Relaxed structures: InAs0.375P0.5625Sb0.0625/In0.125Al0.875Sb on In0.125Al0.875Sb(001)

Each layer is strained to the substrate's lattice, and an alloy is one quasirandom cell.

Bulk InAs0.375P0.5625Sb0.0625, strained in its (001) plane (6 As, 16 In, 9 P and 1 Sb atoms), relaxed in r2SCAN+rVV10:
32
Lattice="8.7823 0 0 0 8.7823 0 0 0 11.5007" pbc="T T T"
In 4.398 0.016 0.612
In 4.438 4.372 0.657
In 8.78 8.779 0.715
In 8.728 4.393 0.758
As 2.236 0.025 2.141
As 6.55 0.019 2.149
As 2.229 4.37 2.135
P 6.545 4.367 2.142
In 6.446 6.533 3.527
In 6.568 2.245 3.629
In 2.344 6.586 3.569
In 2.211 2.202 3.672
P 8.767 2.215 5.047
P 4.404 2.209 5.058
P 4.41 6.572 5.076
Sb 8.773 6.578 5.051
In 4.439 0.011 6.436
In 4.397 4.377 6.479
In 8.727 0.136 6.552
In 8.781 4.266 6.595
As 2.225 0.02 7.921
P 6.549 0.023 7.927
P 2.231 4.366 7.916
P 6.555 4.369 7.921
In 6.52 2.2 9.322
In 2.242 6.534 9.33
In 6.542 6.583 9.288
In 2.261 2.243 9.365
As 8.769 6.572 10.749
P 4.406 2.209 10.762
As 8.769 2.209 10.755
P 4.406 6.572 10.754

A superlattice of the two layers (20 Al, 9 As, 28 In, 13 P and 26 Sb atoms), relaxed in r2SCAN:
96
Lattice="8.7823 0 0 0 8.7823 0 0 0 35.8761" pbc="T T T"
In 4.383 0.02 0.643
In 4.421 4.367 0.723
In 8.748 4.412 0.739
In 0.014 8.755 0.701
As 6.564 0.025 2.144
P 6.568 4.363 2.144
As 2.225 0.014 2.175
As 2.211 4.381 2.184
In 6.459 6.536 3.531
In 6.583 2.244 3.641
In 2.341 6.589 3.617
In 2.2 2.198 3.697
P 4.409 2.21 5.059
P 8.765 2.217 5.073
P 4.425 6.572 5.087
Sb 8.766 6.581 5.078
In 4.442 0.014 6.444
In 4.401 4.376 6.488
In 8.725 0.139 6.569
In 8.779 4.268 6.615
As 2.225 0.021 7.925
P 6.549 0.025 7.934
P 2.233 4.369 7.927
P 6.554 4.371 7.935
In 6.526 2.198 9.325
In 2.239 6.54 9.337
In 6.544 6.589 9.294
In 2.257 2.242 9.371
P 4.41 2.204 10.751
As 8.765 2.211 10.766
P 4.408 6.585 10.75
As 8.766 6.578 10.762
In 4.4 0.024 12.116
In 4.446 4.374 12.122
In 8.774 0.003 12.232
In 8.716 4.396 12.268
As 2.24 0.041 13.643
As 2.249 4.372 13.591
P 6.52 4.378 13.64
As 6.542 0.027 13.67
In 6.429 6.538 15.046
In 2.357 6.578 15.026
In 6.538 2.262 15.134
In 2.239 2.233 15.152
P 8.778 2.304 16.497
Sb 0.015 6.495 16.509
P 4.393 2.208 16.63
P 4.376 6.577 16.609
Al 4.374 4.394 17.811
Al 4.38 8.779 17.785
In 0.011 0.147 17.908
Al 0.02 4.234 17.894
Sb 6.568 4.437 19.327
Sb 2.22 4.355 19.41
Sb 6.468 8.721 19.406
Sb 2.316 0.019 19.47
Al 2.204 6.566 20.931
Al 6.577 6.56 20.933
Al 2.246 2.202 20.99
In 6.533 2.212 20.999
Sb 0.082 2.189 22.545
Sb 0 6.584 22.464
Sb 4.39 6.572 22.483
Sb 4.301 2.197 22.643
Al 0.012 4.404 24.032
Al 0.011 8.761 24.037
Al 4.38 4.422 24.062
Al 4.38 8.741 24.066
Sb 2.199 4.406 25.572
Sb 6.583 4.394 25.553
Sb 2.189 8.764 25.59
Sb 6.592 8.774 25.571
Al 2.208 2.205 27.092
Al 6.571 2.203 27.092
Al 2.205 6.575 27.098
Al 6.572 6.575 27.096
Sb 0 2.272 28.584
Sb 0.007 6.506 28.564
Sb 4.378 6.587 28.639
Sb 4.388 2.191 28.656
Al 0.015 4.406 30.171
Al 4.376 4.401 30.177
In 0.024 8.766 30.189
Al 4.368 8.769 30.188
Sb 2.191 4.398 31.734
Sb 6.591 4.479 31.66
Sb 6.503 8.69 31.746
Sb 2.278 8.776 31.842
Al 2.191 2.227 33.303
In 6.6 2.216 33.295
Al 2.21 6.555 33.332
Al 6.571 6.562 33.317
Sb 8.774 6.571 34.824
Sb 0.086 2.205 34.908
Sb 4.312 2.228 34.857
Sb 4.398 6.552 34.855
